Relaxed structures from a DFT study of an O vacancy in amorphous In-Ga oxide (In:Ga = 2:1)

They can include metastable forms and reference structures, such as a clean host or a free molecule. Learned potentials proposed many of the starting structures, and made any amorphous part.

A periodic cell (Ga24In48O107, charge +2), relaxed in r2SCAN:
179
Lattice="13.109 0 0 0 13.109 0 0 0 13.109" pbc="T T T"
O 6.492 0.893 0.025
In 10.323 1.079 0.067
O 5.73 6.955 0.105
O 1.591 9.888 0.22
In 3.688 10.26 0.249
In 0.295 11.514 0.384
O 0.996 5.158 0.518
O 0.363 2.168 0.735
O 8.969 12.564 0.734
O 4.441 2.773 0.826
O 10.894 4.021 0.765
O 7.203 4.294 0.788
Ga 10.433 9.28 0.871
O 3.367 12.191 0.947
O 8.763 2.156 1.017
O 11.284 7.63 1.031
In 4.7 0.639 1.1
In 7.12 9.359 1.101
In 0.537 7.265 1.373
In 2.806 4.578 1.527
In 12.787 3.971 1.591
O 11.772 10.502 1.585
O 5.016 9.571 1.73
In 9.137 4.03 1.819
Ga 5.758 3.732 1.85
In 4.733 7.342 1.941
O 9.037 10.06 1.901
In 7.604 0.633 2.005
O 2.606 6.852 1.959
O 11.207 0.757 2.161
O 9.018 6.099 2.227
In 10.297 11.991 2.248
O 0.827 12.427 2.166
O 6.014 12.407 2.207
O 4.627 5.103 2.37
O 6.759 7.796 2.504
In 0.159 1.268 2.581
O 12.505 5.862 2.612
Ga 2.592 12.458 2.634
Ga 10.78 6.708 2.705
O 3.545 0.925 2.938
O 1.644 3.504 2.917
O 6.299 2.3 2.983
O 0.649 8.562 2.999
O 12.06 3.036 3.379
Ga 7.677 6.588 3.488
O 10.413 8.409 3.467
O 8.877 0.144 3.633
In 5.414 10.931 3.599
O 9.2 3.319 3.725
O 6.636 5.064 3.749
In 12.392 9.901 3.711
O 3.269 11.128 3.707
Ga 9.256 9.88 3.838
In 2.134 7.424 3.942
In 10.418 1.72 3.974
O 10.685 11.114 4.134
O 4.22 7.164 4.196
O 7.543 10.583 4.191
O 1.036 1.053 4.423
Ga 4.825 5.381 4.411
In 4.874 1.287 4.511
O 10.704 5.923 4.481
Ga 2.116 2.732 4.605
In 12.449 4.762 4.592
In 7.426 3.357 4.651
O 0.54 11.314 4.827
O 3.71 4 4.877
O 5.745 12.592 5.064
O 7.861 7.245 5.188
Ga 2.258 10.725 5.201
O 0.988 6.274 5.267
In 7.895 12.543 5.429
In 10.251 7.62 5.524
O 2.337 8.88 5.503
O 5.181 9.729 5.506
O 11.555 0.973 5.556
Ga 0.081 12.975 5.628
O 12.037 8.882 5.665
O 3.28 1.74 5.833
O 0.881 3.624 5.779
O 9.32 9.496 5.77
O 6.032 2.456 5.878
In 7.25 9.352 6.009
O 8.77 1.365 6.122
O 11.368 3.86 6.24
O 5.3 5.857 6.221
O 7.959 4.52 6.351
In 4.391 7.915 6.365
In 0.659 8.129 6.612
Ga 7.083 6.178 6.733
In 10.95 10.489 6.724
O 2.921 11.618 6.658
Ga 10.335 0.519 6.938
In 4.204 3.5 6.949
Ga 1.247 5.12 6.859
In 5.041 11.521 6.937
O 7.103 11.276 7.02
In 12.59 2.49 7.143
O 12.15 12.11 7.075
O 0.794 0.818 7.159
In 9.873 4.755 7.224
O 9.477 12.039 7.181
O 9.504 6.86 7.274
O 6.462 7.993 7.375
In 7.446 2.516 7.519
In 2.864 0.524 7.587
O 2.898 5.08 7.637
O 0.162 6.43 7.682
O 0.692 9.817 7.804
O 4.904 0.272 7.973
O 3.046 7.844 8.012
O 11.066 1.384 8.395
O 5.726 3.447 8.424
O 10.825 9.244 8.388
O 0.406 3.883 8.483
O 3.091 2.395 8.59
O 4.587 10.259 8.575
O 8.919 3.517 8.668
O 7.098 5.931 8.698
In 2.567 10.107 8.68
O 7.782 0.968 8.92
Ga 10.292 7.527 8.854
In 8.032 11.863 8.856
In 0.021 12.724 8.856
Ga 3.009 6.299 9.036
O 10.638 5.537 9.109
Ga 7.009 7.878 9.177
O 2.139 12.24 9.274
Ga 1.564 2.796 9.453
In 12.723 5.632 9.518
In 12.632 9.421 9.504
O 7.478 9.811 9.454
In 5.566 1.058 9.77
Ga 5.934 4.723 9.773
O 0.444 1.381 9.852
In 9.63 1.915 9.89
O 8.784 7.6 9.988
In 8.782 5.299 10.14
O 11.812 7.593 10.122
O 12.158 11.361 10.091
O 4.433 5.816 10.153
O 1.62 6.023 10.27
O 1.441 9.356 10.315
O 6.429 12.295 10.347
In 5.552 10.326 10.44
O 5.812 8.177 10.572
O 9.194 11.492 10.738
O 5.837 2.904 10.96
Ga 2.777 12.548 11.052
O 3.886 0.943 11.199
O 6.984 5.312 11.235
In 8.591 9.383 11.245
O 1.765 3.226 11.274
O 9.169 3.531 11.295
O 3.823 11.042 11.421
Ga 10.906 11.418 11.413
O 12.346 5.027 11.511
O 8.787 1.005 11.574
Ga 4.782 7.021 11.629
O 11.362 2.204 11.679
In 0.252 1.493 11.912
In 3.904 2.984 11.873
Ga 1.581 5.066 11.866
Ga 1.731 8.641 11.921
Ga 10.828 4.049 12.039
O 9.737 5.852 12.109
In 11.462 7.028 12.1
O 10.638 9.659 12.128
In 7.627 12.428 12.125
O 1.282 12.779 12.093
In 7.488 2.676 12.341
O 3.484 8.207 12.289
O 6.919 10.429 12.384
O 0.405 7.506 12.452
O 3.378 4.935 12.55
O 11.655 12.553 12.648
In 7.735 6.276 13
O 8.506 8.238 13.053

A periodic cell (Ga24In48O107, charge +2), relaxed in HSE06:
179
Lattice="13.109 0 0 0 13.109 0 0 0 13.109" pbc="T T T"
O 6.531 0.858 0.041
In 10.337 1.065 0.054
O 5.669 6.882 0.091
O 1.619 9.949 0.205
In 3.712 10.27 0.24
In 0.319 11.551 0.38
O 0.981 5.157 0.508
O 0.347 2.186 0.727
O 9.003 12.567 0.748
O 4.488 2.713 0.818
O 10.871 4.065 0.768
O 7.204 4.278 0.782
Ga 10.495 9.303 0.898
O 8.784 2.153 1.001
O 11.248 7.617 1.037
O 3.429 12.192 0.951
In 7.135 9.339 1.097
In 4.758 0.623 1.152
In 0.524 7.232 1.391
In 2.787 4.574 1.538
In 12.758 3.977 1.573
O 11.809 10.517 1.597
O 5.036 9.561 1.708
Ga 5.752 3.711 1.844
In 9.123 4.024 1.821
In 4.726 7.324 1.932
O 9.054 10.036 1.883
In 7.645 0.636 2.01
O 2.593 6.831 1.968
O 0.873 12.472 2.139
O 11.241 0.756 2.157
In 10.332 11.998 2.244
O 9.021 6.07 2.28
O 6.06 12.417 2.253
O 4.613 5.067 2.373
O 6.747 7.763 2.472
In 0.202 1.297 2.571
O 12.492 5.848 2.611
Ga 2.627 12.444 2.621
Ga 10.768 6.705 2.72
O 1.661 3.46 2.908
O 3.572 0.901 2.962
O 6.311 2.299 2.991
O 0.637 8.543 3.002
O 12.064 3.051 3.37
Ga 7.662 6.587 3.493
O 10.411 8.411 3.475
O 8.9 0.146 3.641
In 5.422 10.934 3.605
O 9.183 3.271 3.709
In 12.409 9.902 3.728
O 3.286 11.109 3.696
O 6.619 5.071 3.771
Ga 9.267 9.888 3.828
In 10.454 1.716 3.942
In 2.133 7.429 3.944
O 10.697 11.109 4.103
O 4.208 7.168 4.167
O 7.55 10.58 4.186
O 0.986 1.08 4.441
Ga 4.812 5.39 4.42
In 4.882 1.29 4.528
O 10.735 5.951 4.506
Ga 2.099 2.74 4.621
In 12.432 4.757 4.599
In 7.425 3.368 4.656
O 0.561 11.327 4.8
O 3.675 4.043 4.923
O 5.743 12.597 5.073
O 7.869 7.269 5.18
Ga 2.27 10.728 5.197
O 0.982 6.291 5.273
In 7.872 12.555 5.406
In 10.25 7.645 5.525
O 2.334 8.882 5.504
O 5.197 9.738 5.514
O 11.502 0.951 5.574
Ga 0.062 12.973 5.638
O 12.034 8.904 5.666
O 3.274 1.746 5.817
O 0.86 3.646 5.781
O 9.331 9.525 5.771
O 6.011 2.495 5.876
In 7.265 9.378 6.008
O 8.678 1.364 6.136
O 11.352 3.856 6.248
O 5.302 5.931 6.205
O 7.951 4.542 6.344
In 4.405 7.932 6.362
In 0.64 8.128 6.59
O 2.946 11.64 6.629
Ga 7.084 6.208 6.721
In 10.945 10.506 6.751
Ga 10.239 0.594 6.934
Ga 1.246 5.133 6.859
In 5.052 11.534 6.948
In 4.16 3.493 6.962
O 7.121 11.305 7.012
In 12.569 2.489 7.15
O 12.223 12.053 7.078
O 0.778 0.83 7.161
In 9.861 4.759 7.222
O 9.509 12.064 7.229
O 9.534 6.859 7.263
O 6.492 8.029 7.371
In 7.393 2.55 7.532
In 2.854 0.515 7.565
O 2.885 5.086 7.654
O 0.202 6.446 7.71
O 0.733 9.768 7.821
O 4.891 0.28 7.979
O 3.105 7.852 8.035
O 11.002 1.441 8.372
O 5.686 3.498 8.421
O 10.865 9.221 8.373
O 3.039 2.383 8.546
O 0.378 3.875 8.488
O 4.589 10.295 8.586
O 8.877 3.543 8.661
O 7.091 5.964 8.686
In 2.587 10.06 8.702
O 7.76 0.989 8.912
Ga 10.298 7.523 8.854
In 8.049 11.87 8.859
In 0.046 12.681 8.852
Ga 2.99 6.306 9.047
O 10.635 5.536 9.101
Ga 7.023 7.903 9.168
O 2.139 12.213 9.264
Ga 1.527 2.761 9.435
In 12.718 5.627 9.524
In 12.655 9.39 9.5
O 7.49 9.831 9.46
Ga 5.919 4.777 9.745
In 5.576 1.028 9.777
O 0.4 1.35 9.84
In 9.584 1.931 9.872
O 8.787 7.613 9.972
In 8.785 5.301 10.132
O 11.807 7.586 10.136
O 12.178 11.321 10.096
O 4.421 5.853 10.171
O 1.613 5.992 10.294
O 1.453 9.322 10.322
O 6.464 12.296 10.35
In 5.572 10.351 10.434
O 5.829 8.211 10.569
O 9.21 11.482 10.736
O 5.848 2.849 10.966
Ga 2.779 12.536 11.036
O 3.877 0.932 11.141
O 6.987 5.287 11.199
O 1.748 3.176 11.251
O 9.165 3.52 11.283
In 8.579 9.377 11.256
O 3.846 11.049 11.419
Ga 10.918 11.39 11.409
O 12.32 5.03 11.509
O 8.807 0.994 11.564
Ga 4.777 7.081 11.608
O 11.372 2.211 11.719
In 0.256 1.507 11.903
In 3.922 2.919 11.884
Ga 1.587 4.995 11.863
Ga 10.809 4.048 12.043
Ga 1.714 8.659 11.954
O 9.716 5.847 12.091
In 11.446 7.012 12.11
In 7.662 12.419 12.131
O 1.299 12.808 12.09
O 10.605 9.652 12.153
In 7.493 2.646 12.337
O 3.47 8.223 12.296
O 6.942 10.445 12.396
O 0.356 7.578 12.502
O 3.344 4.813 12.575
O 11.662 12.526 12.644
In 7.681 6.245 12.962
O 8.408 8.188 13.003

A periodic cell (Ga24In48O107, charge +2), relaxed in r2SCAN:
179
Lattice="13.109 0 0 0 13.109 0 0 0 13.109" pbc="T T T"
O 5.794 6.85 0.02
O 6.375 0.89 0.095
In 10.188 1.026 0.057
O 8.546 8.581 0.086
In 3.701 10.138 0.222
In 7.829 6.58 0.346
O 1.579 9.654 0.322
In 4.336 0.846 0.486
In 0.261 11.266 0.504
O 1.079 5.027 0.559
O 8.913 12.513 0.622
O 4.361 3.026 0.687
O 0.382 2.035 0.765
O 11.004 3.978 0.757
O 7.237 4.348 0.821
Ga 10.348 9.265 0.842
O 3.527 12.087 0.888
O 8.678 2.131 0.959
O 11.349 7.662 1.01
In 7.111 9.858 1.188
In 0.595 7.25 1.391
In 2.865 4.608 1.561
O 11.741 10.472 1.612
In 12.884 3.874 1.661
In 9.189 3.973 1.744
O 4.986 9.429 1.733
Ga 5.804 3.721 1.835
In 7.447 0.524 1.923
In 4.841 7.293 1.869
O 2.663 6.846 1.967
O 9.108 10.131 2.024
O 6.433 11.739 2.027
O 0.948 12.371 2.124
O 11.169 0.717 2.188
O 9.098 6.058 2.231
O 6.949 7.658 2.273
In 10.218 11.982 2.269
O 4.696 5.109 2.389
Ga 2.736 12.438 2.525
In 0.122 1.121 2.61
O 12.546 5.826 2.604
O 3.688 0.915 2.701
Ga 10.851 6.7 2.7
O 6.315 2.27 2.95
O 1.684 3.481 2.916
O 0.675 8.544 3.014
O 12.085 2.964 3.422
O 8.808 0.129 3.539
Ga 7.722 6.557 3.508
O 10.469 8.38 3.486
In 5.431 10.85 3.635
O 9.256 3.316 3.668
In 12.398 9.869 3.724
O 3.313 11.146 3.694
O 6.694 5.031 3.794
In 2.246 7.484 3.923
Ga 9.32 9.842 3.918
In 10.394 1.669 4.032
O 4.334 7.176 4.202
O 10.721 11.109 4.181
O 7.602 10.506 4.287
In 4.874 1.318 4.404
Ga 4.882 5.374 4.419
O 1.017 1.028 4.454
O 10.723 5.906 4.466
Ga 2.08 2.72 4.597
In 12.4 4.708 4.611
In 7.513 3.298 4.663
O 3.726 4.008 4.849
O 0.531 11.322 4.784
O 5.774 12.608 4.934
O 1.128 6.291 5.24
O 7.865 7.236 5.191
Ga 2.243 10.755 5.158
In 7.935 12.491 5.352
O 2.388 8.916 5.492
O 5.223 9.731 5.524
In 10.339 7.575 5.562
O 11.492 0.95 5.674
O 12.095 8.845 5.679
Ga 0.031 12.959 5.683
O 3.284 1.745 5.786
O 6.037 2.434 5.847
O 0.855 3.628 5.765
O 9.385 9.419 5.827
O 8.737 1.472 5.95
In 7.311 9.353 6.079
O 11.331 3.892 6.313
O 5.32 5.806 6.262
O 7.972 4.494 6.378
In 4.435 7.915 6.357
In 0.724 8.065 6.591
O 2.928 11.64 6.608
Ga 7.118 6.165 6.71
In 11.013 10.504 6.69
Ga 1.328 5.125 6.767
In 4.289 3.465 6.877
In 5.038 11.521 6.904
O 9.53 12.026 6.933
O 7.099 11.311 7.013
Ga 10.099 0.652 7.081
O 12.357 11.968 7.122
O 0.797 0.871 7.196
In 12.58 2.511 7.154
O 9.543 6.851 7.303
In 9.828 4.737 7.358
O 6.479 7.977 7.377
In 2.834 0.499 7.514
In 7.461 2.416 7.534
O 0.127 6.316 7.581
O 2.903 4.914 7.657
O 0.736 9.672 7.846
O 4.904 0.29 7.895
O 3.078 7.741 7.964
O 11.209 1.346 8.439
O 5.76 3.34 8.403
O 10.809 9.274 8.406
O 8.49 0.795 8.542
O 4.572 10.234 8.531
O 0.419 3.768 8.6
O 8.852 3.47 8.741
O 7.179 5.952 8.701
In 2.56 10.068 8.714
O 3.18 2.217 8.783
In 8.064 11.85 8.817
Ga 10.293 7.551 8.884
In 13.092 12.822 8.883
Ga 3.054 6.205 8.991
O 10.617 5.548 9.205
Ga 7.002 7.876 9.19
O 2.132 12.198 9.255
O 7.46 9.826 9.448
In 12.748 5.603 9.461
In 12.604 9.47 9.518
Ga 1.623 2.762 9.606
Ga 6.061 4.709 9.591
In 5.02 1.043 9.822
In 9.755 1.953 9.92
O 8.777 7.65 10.025
O 0.612 1.298 10.101
O 4.47 5.611 10.097
O 11.839 7.593 10.143
O 12.108 11.426 10.068
O 1.623 6.165 10.178
O 6.366 12.443 10.184
In 8.83 5.395 10.378
O 1.383 9.467 10.406
In 5.547 10.316 10.401
O 5.736 8.09 10.516
O 9.174 11.555 10.744
O 5.662 2.657 10.998
Ga 2.659 12.354 11.066
O 1.98 3.547 11.248
O 6.991 4.837 11.182
O 9.42 3.611 11.346
In 8.592 9.461 11.258
O 3.796 10.92 11.372
Ga 10.9 11.453 11.423
O 3.665 0.772 11.493
O 8.613 1.156 11.495
O 12.368 5.039 11.501
Ga 4.712 6.908 11.648
O 11.381 2.017 11.667
In 4.013 3.629 11.726
Ga 1.531 5.358 11.888
Ga 1.744 8.562 11.894
In 7.501 12.544 12.004
In 0.139 1.085 12.085
Ga 11.086 3.841 12.054
In 11.454 6.981 12.109
O 10.695 9.698 12.105
In 7.459 2.864 12.232
O 3.516 8.231 12.22
O 1.199 12.412 12.151
O 9.56 6.105 12.286
O 6.841 10.515 12.254
O 0.558 7.24 12.414
O 3.412 5.471 12.52
O 11.651 12.574 12.686

A periodic cell (Ga24In48O107, charge +2), relaxed in HSE06:
179
Lattice="13.109 0 0 0 13.109 0 0 0 13.109" pbc="T T T"
In 10.166 0.989 0.037
O 6.389 0.878 0.102
O 8.529 8.599 0.073
In 3.733 10.135 0.199
O 1.636 9.671 0.341
In 7.845 6.6 0.374
In 4.357 0.856 0.475
In 0.28 11.225 0.533
O 1.069 5.019 0.592
O 8.897 12.492 0.616
O 4.371 3.024 0.685
O 11.01 4.01 0.75
O 0.34 1.995 0.773
O 7.257 4.32 0.801
Ga 10.352 9.246 0.827
O 3.578 12.085 0.85
O 8.7 2.11 0.959
O 11.32 7.633 1.023
In 7.125 9.886 1.17
In 0.579 7.155 1.462
In 2.87 4.619 1.571
O 11.749 10.453 1.601
In 12.884 3.838 1.664
In 9.2 3.951 1.732
O 5.026 9.413 1.675
Ga 5.813 3.718 1.813
In 4.857 7.295 1.79
In 7.454 0.517 1.916
O 2.676 6.857 1.987
O 9.121 10.091 2.034
O 6.457 11.725 2.053
O 0.993 12.361 2.113
O 11.178 0.647 2.186
O 6.961 7.617 2.231
In 10.211 11.94 2.246
O 4.715 5.13 2.346
O 9.101 6.027 2.261
Ga 2.786 12.42 2.477
In 0.122 1.072 2.608
O 3.727 0.893 2.684
O 12.503 5.773 2.652
Ga 10.837 6.687 2.73
O 6.323 2.281 2.94
O 1.684 3.459 2.877
O 0.668 8.55 3.001
O 12.04 2.893 3.378
O 8.8 0.098 3.527
Ga 7.718 6.564 3.514
O 10.489 8.36 3.531
O 9.269 3.276 3.656
In 12.421 9.884 3.748
In 5.459 10.876 3.664
O 3.344 11.134 3.653
O 6.685 5.045 3.793
In 2.339 7.662 3.893
Ga 9.343 9.83 3.936
In 10.362 1.586 3.99
O 4.401 7.266 4.176
O 10.735 11.096 4.158
O 7.632 10.513 4.309
In 4.878 1.331 4.387
Ga 4.873 5.453 4.355
O 0.986 1.081 4.464
O 10.698 5.913 4.518
Ga 2.032 2.778 4.584
In 7.529 3.327 4.65
In 12.186 4.538 4.629
O 3.654 4.155 4.8
O 0.541 11.374 4.776
O 5.793 12.644 4.925
Ga 2.27 10.859 5.148
O 7.826 7.263 5.188
O 1.373 6.497 5.294
In 7.93 12.494 5.358
O 2.439 9.041 5.507
O 5.245 9.776 5.539
In 10.423 7.606 5.605
O 11.453 0.925 5.651
O 3.296 1.881 5.748
O 0.784 3.729 5.723
O 12.143 8.887 5.707
Ga 0.011 12.997 5.692
O 6.026 2.491 5.802
O 9.407 9.417 5.847
O 8.681 1.444 5.952
In 7.326 9.373 6.088
O 5.296 5.816 6.241
O 11.246 3.802 6.373
O 7.955 4.522 6.356
In 4.431 7.976 6.361
O 2.982 11.831 6.509
Ga 1.399 5.229 6.637
In 0.793 8.113 6.61
In 4.368 3.66 6.749
Ga 7.098 6.188 6.682
In 11.013 10.52 6.732
In 5.03 11.556 6.927
O 7.09 11.328 7.017
O 9.53 12.034 6.955
Ga 10.081 0.671 7.06
O 12.374 11.975 7.131
O 0.79 0.899 7.208
In 12.571 2.528 7.253
O 9.583 6.847 7.295
In 2.868 0.624 7.448
In 9.771 4.735 7.385
O 6.465 8.002 7.363
In 7.398 2.391 7.529
O 0.156 6.305 7.551
O 2.86 4.864 7.671
O 4.92 0.332 7.892
O 0.789 9.668 7.911
O 3.096 7.714 7.971
O 11.132 1.391 8.422
O 5.713 3.387 8.354
O 10.855 9.236 8.399
O 8.424 0.805 8.546
O 4.554 10.243 8.52
O 8.768 3.472 8.732
O 0.352 3.696 8.731
O 7.164 5.982 8.671
In 8.047 11.869 8.817
O 3.135 2.122 8.916
Ga 10.295 7.533 8.896
In 2.582 10.011 8.854
In 0.084 12.729 8.884
Ga 3.026 6.17 8.99
O 10.602 5.533 9.211
Ga 6.998 7.888 9.174
O 2.149 12.136 9.286
In 12.752 5.585 9.433
O 7.466 9.835 9.442
Ga 6.06 4.73 9.548
In 12.617 9.418 9.543
Ga 1.58 2.691 9.693
In 4.952 1.031 9.835
In 9.702 1.968 9.893
O 8.768 7.656 10.015
O 0.566 1.213 10.14
O 4.469 5.625 10.094
O 12.129 11.376 10.061
O 1.608 6.126 10.193
O 11.83 7.559 10.166
O 6.344 12.437 10.185
In 8.833 5.406 10.404
In 5.563 10.333 10.381
O 5.73 8.113 10.494
O 1.373 9.367 10.458
O 9.175 11.559 10.725
O 5.629 2.631 11.004
O 6.998 4.789 11.126
Ga 2.649 12.323 11.098
O 1.98 3.513 11.3
O 9.438 3.613 11.329
In 8.589 9.468 11.25
O 3.782 10.865 11.336
Ga 10.904 11.433 11.396
O 3.668 0.714 11.527
O 8.594 1.165 11.486
O 12.369 5.024 11.496
Ga 4.727 6.917 11.617
O 11.363 1.989 11.692
In 4.015 3.639 11.732
Ga 1.514 5.318 11.903
Ga 1.75 8.519 11.975
In 7.493 12.551 11.985
In 0.088 1.012 12.113
Ga 11.103 3.805 12.052
In 11.467 6.931 12.131
O 10.671 9.695 12.097
In 7.452 2.864 12.206
O 3.531 8.199 12.248
O 6.849 10.532 12.24
O 1.184 12.367 12.175
O 9.539 6.127 12.289
O 3.391 5.449 12.529
O 0.543 7.226 12.488
O 11.628 12.547 12.673
O 5.818 6.8 13.082

A periodic cell (Ga24In48O107, charge +2), relaxed in r2SCAN:
179
Lattice="13.109 0 0 0 13.109 0 0 0 13.109" pbc="T T T"
O 6.5 0.922 0.02
In 10.336 1.078 0.053
O 5.775 6.963 0.082
O 1.624 9.876 0.221
In 3.719 10.264 0.241
In 0.302 11.483 0.395
O 1.011 5.149 0.545
O 8.977 12.567 0.693
O 0.401 2.144 0.763
O 10.947 4.017 0.777
O 7.23 4.289 0.803
O 4.455 2.789 0.885
Ga 10.446 9.25 0.856
O 8.784 2.155 0.989
O 11.327 7.614 1.008
O 3.386 12.187 0.954
In 4.712 0.643 1.104
In 7.137 9.382 1.076
In 0.565 7.242 1.363
In 12.831 3.945 1.631
In 2.841 4.589 1.552
O 11.793 10.475 1.563
O 5.058 9.566 1.715
In 9.177 4.006 1.817
Ga 5.811 3.731 1.9
O 2.656 6.856 1.946
In 4.783 7.33 1.928
O 9.059 10.064 1.87
In 7.625 0.628 1.978
O 11.218 0.75 2.163
O 9.041 6.083 2.188
In 10.312 11.98 2.209
O 0.848 12.4 2.171
O 6.034 12.4 2.19
O 4.674 5.115 2.379
O 6.808 7.772 2.474
In 0.161 1.227 2.6
O 12.536 5.852 2.624
Ga 2.613 12.44 2.644
Ga 10.806 6.684 2.68
O 1.677 3.504 2.925
O 3.563 0.91 2.963
O 6.341 2.274 3.008
O 0.69 8.541 2.983
O 12.096 3.008 3.411
O 10.424 8.382 3.425
Ga 7.703 6.553 3.473
O 8.91 0.11 3.591
In 5.44 10.928 3.589
O 9.254 3.298 3.709
In 12.436 9.891 3.676
O 3.3 11.104 3.704
O 6.691 5.005 3.752
Ga 9.286 9.855 3.804
In 2.188 7.415 3.926
In 10.449 1.683 4.023
O 10.72 11.085 4.093
O 4.275 7.142 4.205
O 7.566 10.55 4.153
O 1.029 1.031 4.448
Ga 4.876 5.353 4.413
In 4.916 1.283 4.521
O 10.711 5.9 4.458
Ga 2.143 2.702 4.597
In 12.474 4.761 4.598
In 7.507 3.296 4.692
O 0.575 11.296 4.791
O 3.76 3.966 4.863
O 5.796 12.582 5.056
O 7.877 7.212 5.175
Ga 2.279 10.701 5.198
O 1.052 6.248 5.253
In 7.963 12.488 5.369
In 10.273 7.6 5.496
O 2.383 8.855 5.493
O 5.221 9.714 5.502
O 12.066 8.85 5.619
O 11.522 0.943 5.659
O 9.349 9.47 5.731
Ga 0.068 12.939 5.666
O 3.305 1.731 5.843
O 0.918 3.609 5.766
O 6.051 2.46 5.917
O 8.74 1.494 5.971
In 7.286 9.324 5.982
O 5.337 5.814 6.234
O 11.409 3.883 6.258
In 4.43 7.893 6.35
O 7.992 4.501 6.382
In 0.676 8.078 6.56
In 10.998 10.507 6.636
O 2.972 11.588 6.647
Ga 7.118 6.156 6.741
In 4.282 3.47 6.938
Ga 1.308 5.079 6.859
In 5.1 11.509 6.921
O 9.552 12.056 6.936
O 7.162 11.253 7
Ga 10.116 0.685 7.06
In 12.627 2.468 7.099
O 12.349 11.958 7.098
O 0.838 0.82 7.167
In 9.903 4.755 7.242
O 9.536 6.859 7.264
O 6.508 7.974 7.368
In 2.88 0.479 7.551
In 7.502 2.478 7.562
O 2.955 5.013 7.66
O 0.207 6.382 7.652
O 0.78 9.716 7.78
O 4.955 0.289 7.923
O 3.139 7.812 8.025
O 10.847 9.274 8.339
O 11.217 1.374 8.399
O 5.789 3.363 8.479
O 0.479 3.844 8.476
O 8.48 0.827 8.58
O 4.632 10.283 8.578
O 3.205 2.31 8.68
O 8.965 3.505 8.702
O 7.12 5.913 8.723
In 2.616 10.079 8.671
Ga 10.329 7.555 8.828
In 8.128 11.846 8.807
In 0.019 12.762 8.861
Ga 3.069 6.268 9.036
O 10.678 5.547 9.109
Ga 7.034 7.881 9.17
O 2.176 12.228 9.268
In 12.666 9.454 9.447
O 7.509 9.847 9.441
Ga 1.634 2.777 9.468
In 12.771 5.616 9.492
In 5.257 1.139 9.774
Ga 5.977 4.695 9.809
O 0.532 1.363 9.898
In 9.822 1.949 9.933
O 8.815 7.619 9.965
O 11.867 7.611 10.071
O 12.179 11.371 10.091
In 8.832 5.312 10.151
O 4.49 5.808 10.17
O 6.479 12.475 10.227
O 1.663 6.022 10.254
O 1.461 9.414 10.327
In 5.614 10.408 10.419
O 5.858 8.214 10.563
O 9.224 11.492 10.737
O 5.786 2.899 10.992
Ga 2.743 12.512 11.064
In 8.614 9.398 11.232
O 3.793 0.953 11.311
O 1.787 3.255 11.289
O 9.248 3.556 11.315
O 7.052 5.239 11.269
O 3.885 11.079 11.426
Ga 10.935 11.402 11.417
O 8.789 1.057 11.53
O 12.401 5.046 11.498
Ga 4.826 7.06 11.612
O 11.412 2.206 11.676
In 0.307 1.497 11.94
Ga 1.573 5.103 11.879
Ga 1.762 8.649 11.906
In 3.888 3.029 11.955
Ga 10.885 4.087 12.06
O 9.791 5.891 12.108
In 11.511 7.076 12.056
O 10.678 9.625 12.108
In 7.633 12.489 12.062
O 1.258 12.736 12.103
In 7.51 2.712 12.317
O 3.521 8.23 12.268
O 6.931 10.479 12.334
O 0.47 7.471 12.43
O 3.377 4.976 12.58
O 11.649 12.535 12.67
In 7.785 6.275 13.03
O 8.524 8.261 13.04
